Relaxed structures from a DFT study of a free-standing (011) film of 8 cation layers cut from polar orthorhombic (Pca21) Hf0.5Zr0.5O2; polar axis c, Hf and Zr in alternate planes, with 2 H2O taken up on each face per 37 Å² cell

They can include metastable forms, forms that only their symmetry keeps from distorting, and reference structures, such as a clean host or a free molecule. Many lattices were held, and may come from another functional. Learned potentials proposed many of the starting structures, and made any amorphous part.

A film (8 H, 8 Hf, 36 O and 8 Zr atoms), relaxed in r2SCAN+rVV10:
60
Lattice="5.2481 0 0 0.0182 7.1418 0 0 0 31.7" pbc="T T F"
H 4.72 3.452 7.004
H 4.588 6.993 7.005
O 0.151 3.891 7.525
H 5.257 4.898 7.457
O 5.088 6.464 7.631
H 3.179 4.727 8.761
O 4.132 1.667 9.299
O 1.442 1.703 9.354
Hf 0.19 0.08 9.517
O 3.558 4.488 9.611
O 0.992 5.265 9.731
Zr 0.208 3.329 9.76
Hf 2.864 1.646 10.974
O 4.045 6.886 10.984
O 1.405 0.095 11.291
Zr 2.461 5.373 11.294
O 1.691 3.338 11.431
O 4.426 2.939 11.471
O 3.783 5.115 12.892
O 3.299 1.112 13.02
O 1.176 5.361 13.009
Zr 5.073 7.037 12.996
Hf 0.135 3.557 13.188
O 0.701 1.593 13.534
O 4.096 3.347 14.72
Zr 2.481 1.713 14.842
O 1.495 3.59 14.816
Hf 2.793 5.204 14.804
O 4.484 6.512 14.893
O 1.832 6.903 15.269
O 3.767 1.538 16.471
O 1.164 1.79 16.624
Zr 5.081 3.407 16.706
O 3.319 4.677 16.701
Hf 0.119 7.132 16.685
O 0.707 5.168 17.052
O 4.007 6.898 18.226
Hf 2.717 1.628 18.347
O 1.354 0.03 18.432
Zr 2.407 5.331 18.454
O 4.442 2.844 18.55
O 1.749 3.343 18.826
O 3.801 5.072 19.976
Zr 4.986 6.977 20.208
O 3.228 1.046 20.251
O 1.201 5.38 20.295
Hf 0.104 3.524 20.384
O 0.669 1.551 20.727
O 3.858 3.262 21.723
Hf 2.782 5.117 21.838
Zr 2.387 1.782 22.009
O 4.372 6.421 22.047
O 1.375 3.569 22.057
O 1.759 6.87 22.572
H 0.785 6.736 22.658
O 2.884 2.03 23.994
O 3.106 4.613 23.995
H 3.045 3.603 24.131
H 3.996 4.877 24.254
H 2.591 1.447 24.696

A film (8 H, 8 Hf, 36 O and 8 Zr atoms), relaxed in r2SCAN+rVV10:
60
Lattice="5.2481 0 0 0.0182 7.1418 0 0 0 31.5" pbc="T T F"
H 4.702 3.456 7.013
H 4.551 6.998 7.021
O 0.128 3.898 7.537
H 5.23 4.904 7.469
O 5.051 6.469 7.647
H 3.161 4.744 8.777
O 4.105 1.673 9.313
O 1.414 1.708 9.366
Hf 0.163 0.086 9.531
O 3.531 4.493 9.627
O 0.965 5.272 9.744
Zr 0.181 3.336 9.774
Hf 2.836 1.653 10.986
O 4.017 6.892 10.999
O 1.377 0.103 11.306
Zr 2.432 5.378 11.311
O 1.662 3.343 11.444
O 4.398 2.946 11.484
O 3.747 5.119 12.912
O 3.274 1.125 13.035
O 1.14 5.366 13.018
Zr 5.044 7.043 13.006
Hf 0.107 3.561 13.201
O 0.674 1.596 13.554
O 4.077 3.357 14.741
O 1.474 3.594 14.826
Hf 2.771 5.204 14.838
Zr 2.466 1.725 14.86
O 4.461 6.513 14.905
O 1.814 6.912 15.278
O 3.752 1.544 16.49
O 1.15 1.8 16.647
Zr 5.063 3.421 16.723
O 3.298 4.678 16.732
Hf 0.117 7.135 16.672
O 0.701 5.173 17.069
O 3.995 6.888 18.208
O 1.331 0.033 18.445
Hf 2.703 1.636 18.375
Zr 2.409 5.326 18.527
O 4.417 2.865 18.572
O 1.74 3.349 18.858
O 3.788 5.12 20.063
Zr 5.02 6.999 20.101
O 3.219 0.989 20.249
O 1.163 5.402 20.312
Hf 0.083 3.543 20.402
O 0.652 1.546 20.703
O 3.855 3.232 21.736
Zr 2.378 1.794 22.023
Hf 2.766 5.048 22.012
O 1.347 3.568 22.055
O 4.426 6.473 22.081
O 1.748 6.864 22.619
H 5.189 6.591 22.676
H 1.99 6.947 23.557
O 2.713 1.698 23.973
O 3.027 4.801 23.954
H 2.898 2.552 24.389
H 3.792 5.023 24.487

A film (8 H, 8 Hf, 36 O and 8 Zr atoms), relaxed in r2SCAN+rVV10:
60
Lattice="5.2481 0 0 0.0182 7.1418 0 0 0 31.5" pbc="T T F"
H 0.804 3.571 6.987
H 4.699 7.003 7.014
O 0.091 3.89 7.546
H 0.072 4.908 7.488
O 5.19 6.48 7.651
H 3.139 4.653 8.752
O 4.109 1.643 9.369
O 1.418 1.711 9.382
Hf 0.181 0.072 9.562
O 3.554 4.513 9.606
Zr 0.176 3.324 9.801
O 0.97 5.255 9.798
Hf 2.843 1.638 11.023
O 4.039 6.868 11.042
O 1.401 0.091 11.324
Zr 2.455 5.357 11.329
O 4.384 2.972 11.509
O 1.665 3.326 11.464
O 3.751 5.113 12.954
O 1.148 5.353 13.035
Zr 5.058 7.027 13.038
O 3.291 1.124 13.063
Hf 0.113 3.554 13.227
O 0.687 1.59 13.567
O 4.086 3.347 14.771
Zr 2.474 1.718 14.885
O 1.481 3.586 14.853
Hf 2.777 5.196 14.869
O 4.466 6.509 14.937
O 1.815 6.905 15.295
O 3.757 1.535 16.518
O 1.156 1.791 16.673
Hf 0.123 7.127 16.701
Zr 5.07 3.413 16.75
O 3.307 4.67 16.761
O 0.711 5.166 17.094
O 4.002 6.879 18.236
Hf 2.71 1.627 18.403
O 1.339 0.024 18.473
O 4.425 2.856 18.6
Zr 2.416 5.317 18.556
O 1.747 3.341 18.886
O 3.794 5.111 20.092
Zr 5.027 6.989 20.129
O 3.225 0.979 20.277
O 1.17 5.393 20.341
Hf 0.091 3.534 20.431
O 0.658 1.536 20.732
O 3.862 3.221 21.762
Hf 2.775 5.038 22.041
Zr 2.386 1.783 22.05
O 1.355 3.559 22.085
O 4.434 6.464 22.109
H 5.196 6.583 22.705
O 1.757 6.853 22.651
H 2.002 6.939 23.588
O 2.734 1.685 23.998
O 3.046 4.786 23.982
H 2.923 2.539 24.413
H 3.811 5.012 24.513

A film (8 H, 8 Hf, 36 O and 8 Zr atoms), relaxed in r2SCAN+rVV10:
60
Lattice="5.2481 0 0 0.0182 7.1418 0 0 0 31.6" pbc="T T F"
H 5.04 3.49 6.994
H 4.903 7.021 7.146
O 0.424 3.895 7.595
H 0.279 4.91 7.566
O 0.107 6.457 7.776
H 3.316 4.868 8.704
O 1.579 1.621 9.479
O 4.301 1.588 9.521
O 3.739 4.615 9.528
Hf 0.412 7.116 9.721
Zr 0.343 3.298 9.818
O 1.184 5.186 9.84
Hf 2.995 1.58 11.094
O 4.32 6.803 11.25
O 1.761 3.239 11.448
Zr 2.702 5.158 11.361
O 1.745 7.08 11.409
O 4.376 3.295 11.475
O 3.566 1.396 13.1
O 1.131 5.158 13.065
O 3.746 5.142 13.195
Zr 5.245 6.937 13.238
Hf 0.071 3.414 13.3
O 0.893 1.581 13.413
Zr 2.548 1.546 14.877
Hf 2.644 5.149 14.925
O 4.157 3.317 14.957
O 1.558 3.422 14.968
O 1.546 6.857 14.967
O 4.174 6.889 15.005
O 0.921 1.548 16.738
O 3.538 1.545 16.755
Zr 5.121 3.34 16.833
O 0.877 5.15 16.837
O 3.524 5.1 16.765
Hf 5.13 6.938 16.831
Hf 2.468 1.562 18.493
O 1.432 3.319 18.52
Zr 2.416 5.13 18.513
O 4.043 3.307 18.58
O 4.019 6.913 18.555
O 1.407 6.952 18.575
O 0.723 1.589 20.325
O 0.761 5.117 20.268
O 3.391 1.555 20.372
Hf 4.945 3.364 20.448
O 3.418 5.086 20.377
Zr 4.992 6.931 20.4
O 1.184 6.907 22.028
Zr 2.17 1.575 22.063
O 1.156 3.382 22.062
Hf 2.208 5.143 22.053
O 3.769 3.331 22.242
O 3.784 6.868 22.22
H 4.248 3.335 23.079
H 4.249 6.86 23.064
O 2.441 1.528 24.031
O 2.5 5.176 24.017
H 2.365 0.741 24.578
H 2.365 4.43 24.606
